Relaxed structures: Pm-3m NdZn(111) on P-3m1 Ba5Nb4O15(0001)

4 cells of NdZn(111) on 3 of Ba5Nb4O15(0001), with [1-10] along [1-100]; the film is strained by −2.9% and −2.9% in the plane and +3.1% along its normal. The learned potential PET-MAD placed the film on the substrate, for up to three pairs of terminations. DFT then relaxed up to 6 Å on each side of the interface, with the rest of the substrate held and the rest of the film rigid, and the same atoms of each slab alone.

The interface (30 Ba, 24 Nb, 24 Nd, 90 O and 24 Zn atoms), relaxed in r2SCAN+rVV10:
192
Lattice="0 10.0268 0 -8.6835 -5.0134 0 0 0 50.4" pbc="T T F"
Ba -8.682 -1.667 7.559
Ba -2.893 -1.667 7.559
Ba -5.788 3.347 7.559
O -7.272 -4.188 7.815
O -5.784 -1.636 7.819
O -7.212 0.81 7.818
O -4.378 0.825 7.815
O -1.423 0.81 7.818
O -8.678 3.378 7.819
O -2.889 3.378 7.819
O -4.318 5.823 7.818
O -1.483 5.839 7.815
Nb -5.789 0.001 8.633
Nb -0.001 0.001 8.633
Nb -2.895 5.015 8.633
Ba -5.79 -3.342 9.875
Ba -2.895 1.672 9.875
Ba -0.001 6.685 9.875
O -7.273 -0.859 10.129
O -4.302 -0.856 10.127
O -5.79 1.716 10.128
O -0.002 1.716 10.128
O -7.197 4.158 10.127
O -4.378 4.155 10.129
O -1.408 4.158 10.127
O -2.896 6.729 10.128
O -1.484 9.168 10.129
Nb -2.894 -1.67 11.173
Nb -5.789 3.344 11.173
Nb 0 3.344 11.173
O -7.236 -2.507 12.405
O -4.342 -2.507 12.405
Ba -5.789 0 12.405
O -2.894 0 12.405
Ba 0 0 12.405
O -7.236 2.507 12.405
O -4.342 2.507 12.405
O -1.447 2.507 12.405
O -5.789 5.013 12.405
Ba -2.894 5.013 12.405
O 0 5.013 12.405
O -1.447 7.52 12.405
Nb -5.789 -3.342 13.643
Nb -2.894 1.671 13.643
Nb 0 6.685 13.643
O -7.215 -4.165 14.667
O -5.789 -1.696 14.667
O -7.258 0.848 14.667
O -4.32 0.848 14.667
O -1.469 0.848 14.667
O -2.894 3.317 14.667
O -4.363 5.861 14.667
O -1.426 5.861 14.667
O 0 8.331 14.667
Ba -2.894 -1.671 14.861
Ba -5.789 3.342 14.861
Ba 0 3.342 14.861
Nb -5.789 0 16.138
Nb 0 0 16.138
Nb -2.894 5.013 16.138
O -7.215 -0.823 16.965
O -4.363 -0.823 16.965
O -1.426 -0.823 16.965
O -5.789 1.647 16.965
O 0 1.647 16.965
O -7.258 4.19 16.965
O -4.321 4.19 16.965
O -1.468 4.19 16.965
O -2.894 6.66 16.965
Ba -5.789 -3.342 17.443
Ba -2.894 1.671 17.443
Ba 0 6.685 17.443
Ba -2.894 -1.671 19.119
Ba -5.789 3.342 19.119
Ba 0 3.342 19.119
O -7.258 -4.19 19.597
O -5.789 -1.647 19.597
O -7.215 0.823 19.597
O -4.363 0.823 19.597
O -1.426 0.823 19.597
O -2.894 3.367 19.597
O -4.321 5.837 19.597
O -1.468 5.837 19.597
O 0 8.38 19.597
Nb -5.789 0 20.424
Nb 0 0 20.424
Nb -2.894 5.013 20.424
Ba -5.789 -3.342 21.701
Ba -2.894 1.671 21.701
Ba 0 6.685 21.701
O -7.258 -0.848 21.896
O -4.32 -0.848 21.896
O -1.469 -0.848 21.896
O -5.789 1.696 21.896
O 0 1.696 21.896
O -7.215 4.165 21.896
O -4.363 4.165 21.896
O -1.426 4.165 21.896
O -2.894 6.709 21.896
Nb -2.894 -1.671 22.92
Nb -5.789 3.342 22.92
Nb 0 3.342 22.92
O -7.236 -2.507 24.158
O -4.342 -2.507 24.158
Ba -5.789 0 24.158
O -2.894 0 24.158
Ba 0 0 24.158
O -7.236 2.507 24.158
O -4.342 2.507 24.158
O -1.447 2.507 24.158
O -5.789 5.013 24.158
Ba -2.894 5.013 24.158
O 0 5.013 24.158
O -1.447 7.52 24.158
Nb -5.792 -3.337 25.305
Nb -8.68 1.671 25.308
Nb -2.897 1.665 25.307
O -7.234 -4.172 26.48
O -1.46 0.831 26.485
O -8.68 3.332 26.486
O -2.888 3.334 26.456
Ba -0.011 3.338 26.52
Ba -5.791 3.351 26.525
O -4.356 5.85 26.458
O -1.447 5.857 26.452
Ba -2.887 8.35 26.526
O -5.792 -1.673 26.551
O -7.239 0.84 26.556
O -4.335 0.835 26.555
Nb -0.002 -0.002 27.723
Nb -2.898 5.009 27.701
Nb -5.787 0.006 27.757
O -4.312 4.178 28.713
O -1.468 4.209 28.714
O -2.905 6.652 28.712
Ba -5.802 -3.293 28.761
Ba -2.936 1.635 28.778
O -0.028 1.642 28.772
Ba -8.631 1.651 28.779
O -7.253 4.221 28.786
O -1.402 9.19 28.796
O -7.18 -0.786 29.055
O -4.41 -0.817 29.056
O -5.769 1.601 29.053
Nd -0.225 3.233 30.356
Nd -5.772 3.614 30.385
Nd -2.685 8.194 30.368
Nd -5.786 -0.012 30.984
Zn -2.86 4.89 32.2
Zn -6.942 -2.706 32.434
Zn -7.575 2.213 32.415
Zn -2.957 0.147 32.565
Nd -8.672 4.963 33.128
Nd -4.374 2.532 33.408
Nd -0.089 4.739 33.434
Nd -4.238 7.301 33.4
Zn -1.315 7.411 33.798
Zn -1.55 2.235 34.236
Zn -5.887 4.966 34.22
Zn -5.758 -0.141 34.319
Nd -7.253 -2.65 35.529
Nd -2.853 -0.212 35.533
Nd -7.302 2.368 35.468
Nd -2.864 4.919 35.494
Zn -4.353 2.349 36.424
Zn -0.011 4.856 36.424
Zn -4.353 7.362 36.424
Zn -0.011 9.869 36.424
Nd -5.8 -0.158 37.511
Nd -1.458 2.349 37.511
Nd -5.8 4.856 37.511
Nd -1.458 7.362 37.511
Zn -7.241 -2.661 38.766
Zn -2.899 -0.154 38.766
Zn -7.241 2.353 38.766
Zn -2.899 4.86 38.766
Nd -4.35 2.353 39.728
Nd -0.008 4.859 39.728
Nd -4.35 7.366 39.728
Nd -0.008 9.873 39.728
Zn -5.8 -0.159 41.11
Zn -1.458 2.347 41.11
Zn -5.8 4.854 41.11
Zn -1.458 7.361 41.11
Nd -7.247 -2.666 42.303
Nd -2.905 -0.16 42.303
Nd -7.247 2.347 42.303
Nd -2.905 4.854 42.303
Zn -4.353 2.348 42.665
Zn -0.011 4.854 42.665
Zn -4.353 7.361 42.665
Zn -0.011 9.868 42.665

The strained slab of Pm-3m NdZn(111) alone (24 Nd and 24 Zn atoms), relaxed in r2SCAN+rVV10:
48
Lattice="0 10.0268 0 -8.6835 -5.0134 0 0 0 25.6" pbc="T T F"
Nd -5.798 -0.215 7.181
Nd -1.457 2.292 7.181
Nd -5.798 4.799 7.181
Nd -1.457 7.306 7.181
Zn -7.242 -2.716 8.25
Zn -2.901 -0.209 8.25
Zn -7.242 2.297 8.25
Zn -2.901 4.804 8.25
Nd -8.682 -0.196 9.366
Nd -4.341 2.311 9.366
Nd -8.682 4.818 9.366
Nd -4.341 7.325 9.366
Zn -5.782 -0.184 10.288
Zn -1.44 2.323 10.288
Zn -5.782 4.829 10.288
Zn -1.44 7.336 10.288
Nd -7.233 -2.695 11.543
Nd -2.891 -0.188 11.543
Nd -7.233 2.318 11.543
Nd -2.891 4.825 11.543
Zn -4.341 2.314 12.446
Zn 0 4.821 12.446
Zn -4.341 7.328 12.446
Zn 0 9.834 12.446
Nd -5.789 -0.193 13.533
Nd -1.447 2.314 13.533
Nd -5.789 4.821 13.533
Nd -1.447 7.328 13.533
Zn -7.229 -2.695 14.788
Zn -2.888 -0.189 14.788
Zn -7.229 2.318 14.788
Zn -2.888 4.825 14.788
Nd -8.68 -0.189 15.75
Nd -4.339 2.318 15.75
Nd -8.68 4.824 15.75
Nd -4.339 7.331 15.75
Zn -5.788 -0.194 17.133
Zn -1.447 2.312 17.133
Zn -5.788 4.819 17.133
Zn -1.447 7.326 17.133
Nd -7.235 -2.701 18.325
Nd -2.893 -0.194 18.325
Nd -7.235 2.312 18.325
Nd -2.893 4.819 18.325
Zn -4.341 2.313 18.687
Zn 0 4.82 18.687
Zn -4.341 7.326 18.687
Zn 0 9.833 18.687

The interface (30 Ba, 24 Nb, 24 Nd, 90 O and 24 Zn atoms), relaxed in r2SCAN+rVV10:
192
Lattice="0 10.0268 0 -8.6835 -5.0134 0 0 0 50.4" pbc="T T F"
Ba -8.682 -1.667 7.52
Ba -2.893 -1.667 7.52
Ba -5.788 3.347 7.52
O -7.272 -4.188 7.776
O -5.784 -1.636 7.78
O -7.212 0.81 7.779
O -4.378 0.825 7.776
O -1.423 0.81 7.779
O -8.678 3.378 7.78
O -2.889 3.378 7.78
O -4.318 5.823 7.779
O -1.483 5.839 7.776
Nb -5.789 0.001 8.594
Nb -0.001 0.001 8.594
Nb -2.895 5.015 8.594
Ba -5.79 -3.342 9.836
Ba -2.895 1.672 9.836
Ba -0.001 6.685 9.836
O -7.273 -0.859 10.09
O -4.302 -0.856 10.088
O -5.79 1.716 10.089
O -0.002 1.716 10.089
O -7.197 4.158 10.088
O -4.378 4.155 10.09
O -1.408 4.158 10.088
O -2.896 6.729 10.089
O -1.484 9.168 10.09
Nb -2.894 -1.67 11.134
Nb -5.789 3.344 11.134
Nb 0 3.344 11.134
O -7.236 -2.507 12.366
O -4.342 -2.507 12.366
Ba -5.789 0 12.366
O -2.894 0 12.366
Ba 0 0 12.366
O -7.236 2.507 12.366
O -4.342 2.507 12.366
O -1.447 2.507 12.366
O -5.789 5.013 12.366
Ba -2.894 5.013 12.366
O 0 5.013 12.366
O -1.447 7.52 12.366
Nb -5.789 -3.342 13.604
Nb -2.894 1.671 13.604
Nb 0 6.685 13.604
O -7.215 -4.165 14.628
O -5.789 -1.696 14.628
O -7.258 0.848 14.628
O -4.32 0.848 14.628
O -1.469 0.848 14.628
O -2.894 3.317 14.628
O -4.363 5.861 14.628
O -1.426 5.861 14.628
O 0 8.331 14.628
Ba -2.894 -1.671 14.822
Ba -5.789 3.342 14.822
Ba 0 3.342 14.822
Nb -5.789 0 16.099
Nb 0 0 16.099
Nb -2.894 5.013 16.099
O -7.215 -0.823 16.926
O -4.363 -0.823 16.926
O -1.426 -0.823 16.926
O -5.789 1.647 16.926
O 0 1.647 16.926
O -7.258 4.19 16.926
O -4.321 4.19 16.926
O -1.468 4.19 16.926
O -2.894 6.66 16.926
Ba -5.789 -3.342 17.404
Ba -2.894 1.671 17.404
Ba 0 6.685 17.404
Ba -2.894 -1.671 19.08
Ba -5.789 3.342 19.08
Ba 0 3.342 19.08
O -7.258 -4.19 19.558
O -5.789 -1.647 19.558
O -7.215 0.823 19.558
O -4.363 0.823 19.558
O -1.426 0.823 19.558
O -2.894 3.367 19.558
O -4.321 5.837 19.558
O -1.468 5.837 19.558
O 0 8.38 19.558
Nb -5.789 0 20.385
Nb 0 0 20.385
Nb -2.894 5.013 20.385
Ba -5.789 -3.342 21.662
Ba -2.894 1.671 21.662
Ba 0 6.685 21.662
O -7.258 -0.848 21.857
O -4.32 -0.848 21.857
O -1.469 -0.848 21.857
O -5.789 1.696 21.857
O 0 1.696 21.857
O -7.215 4.165 21.857
O -4.363 4.165 21.857
O -1.426 4.165 21.857
O -2.894 6.709 21.857
Nb -2.894 -1.671 22.88
Nb -5.789 3.342 22.88
Nb 0 3.342 22.88
O -7.236 -2.507 24.119
O -4.342 -2.507 24.119
Ba -5.789 0 24.119
O -2.894 0 24.119
Ba 0 0 24.119
O -7.236 2.507 24.119
O -4.342 2.507 24.119
O -1.447 2.507 24.119
O -5.789 5.013 24.119
Ba -2.894 5.013 24.119
O 0 5.013 24.119
O -1.447 7.52 24.119
Nb -5.798 -3.342 25.248
Nb -8.678 1.66 25.25
Nb -2.888 1.679 25.251
O -5.77 -1.666 26.449
O -7.241 0.842 26.436
O -1.455 0.816 26.45
O -2.899 3.332 26.447
O -7.227 5.847 26.433
Ba -2.895 -1.67 26.492
O -4.318 0.843 26.454
O -4.355 5.865 26.453
O -1.458 5.862 26.458
O -0.01 8.332 26.46
Ba -5.789 3.344 26.597
Ba -0.004 3.344 26.656
Nb -5.786 0.021 27.624
Nb -8.672 5.001 27.628
Nb -2.913 5.012 27.636
Ba -5.837 -3.31 28.724
O -8.669 -3.466 28.78
O -7.128 -0.738 28.799
O -5.809 1.619 28.827
Ba -2.847 1.715 28.755
O -7.271 4.237 28.833
O -4.29 4.203 28.837
O -1.589 4.232 28.818
Ba 0.001 6.623 28.752
O -4.429 -0.739 28.915
O -2.928 6.568 28.913
O -1.318 9.228 28.918
Nd -2.892 -1.67 30.345
Zn -5.839 3.378 30.419
Nd -8.412 -4.82 30.743
Nd -6.034 0.184 30.736
Nd -2.939 4.716 30.764
Zn -8.601 -1.589 31.862
Zn -3.718 2.028 32.014
Zn -7.987 2.218 32.014
Zn -5.78 6.211 31.957
Zn -3.638 -0.262 32.86
Zn -3.647 6.985 32.933
Zn -1.249 8.524 32.916
Nd -5.773 3.603 33.46
Nd -1.14 5.599 33.644
Nd -6.176 -1.478 33.727
Nd -1.287 1.42 33.665
Zn -7.184 -4.062 34.901
Zn -2.886 -1.533 34.913
Zn -7.179 1.185 34.923
Zn -3.03 3.522 34.922
Nd -4.345 1.022 35.872
Nd -0.003 3.529 35.872
Nd -4.345 6.035 35.872
Nd -0.003 8.542 35.872
Zn -5.792 -1.485 36.959
Zn -1.45 1.022 36.959
Zn -5.792 3.529 36.959
Zn -1.45 6.035 36.959
Nd -7.239 -3.99 38.07
Nd -2.897 -1.483 38.07
Nd -7.239 1.024 38.07
Nd -2.897 3.53 38.07
Zn -4.343 1.027 39.331
Zn -0.001 3.534 39.331
Zn -4.343 6.041 39.331
Zn -0.001 8.548 39.331
Nd -5.796 -1.484 40.329
Nd -1.454 1.023 40.329
Nd -5.796 3.53 40.329
Nd -1.454 6.036 40.329
Zn -7.237 -3.992 41.452
Zn -2.895 -1.485 41.452
Zn -7.237 1.021 41.452
Zn -2.895 3.528 41.452
Nd -4.344 1.022 42.536
Nd -0.002 3.529 42.536
Nd -4.344 6.036 42.536
Nd -0.002 8.542 42.536

The strained slab of Pm-3m NdZn(111) alone (24 Nd and 24 Zn atoms), relaxed in r2SCAN+rVV10:
48
Lattice="0 10.0268 0 -8.6835 -5.0134 0 0 0 25.6" pbc="T T F"
Zn -1.426 1.263 6.765
Zn -5.67 3.896 7.047
Zn -5.775 -1.357 7.143
Zn -1.508 6.209 7.116
Nd -7.192 1.298 7.635
Nd -7.367 -3.815 7.85
Nd -2.822 -1.186 7.765
Nd -2.821 3.612 7.864
Zn -4.336 6.237 8.347
Zn -8.587 -1.16 8.746
Zn -4.416 1.186 8.894
Zn -8.665 3.634 8.923
Nd -5.731 -1.383 10.004
Nd -1.399 1.287 9.978
Nd -5.707 3.846 9.98
Nd -1.545 6.217 10
Zn -7.211 1.253 10.764
Zn -2.838 -1.22 10.968
Zn -7.246 -3.797 11.076
Zn -2.875 3.706 11.087
Nd -8.662 -1.269 12.057
Nd -4.32 1.238 12.057
Nd -8.662 3.745 12.057
Nd -4.32 6.251 12.057
Zn -5.767 -1.269 13.145
Zn -1.425 1.238 13.145
Zn -5.767 3.745 13.145
Zn -1.425 6.251 13.145
Nd -7.213 -3.774 14.256
Nd -2.872 -1.267 14.256
Nd -7.213 1.239 14.256
Nd -2.872 3.746 14.256
Zn -8.659 -1.263 15.516
Zn -4.318 1.243 15.516
Zn -8.659 3.75 15.516
Zn -4.318 6.257 15.516
Nd -5.771 -1.268 16.515
Nd -1.429 1.239 16.515
Nd -5.771 3.746 16.515
Nd -1.429 6.252 16.515
Zn -7.212 -3.776 17.638
Zn -2.87 -1.27 17.638
Zn -7.212 1.237 17.638
Zn -2.87 3.744 17.638
Nd -8.661 -1.269 18.721
Nd -4.319 1.238 18.721
Nd -8.661 3.745 18.721
Nd -4.319 6.252 18.721
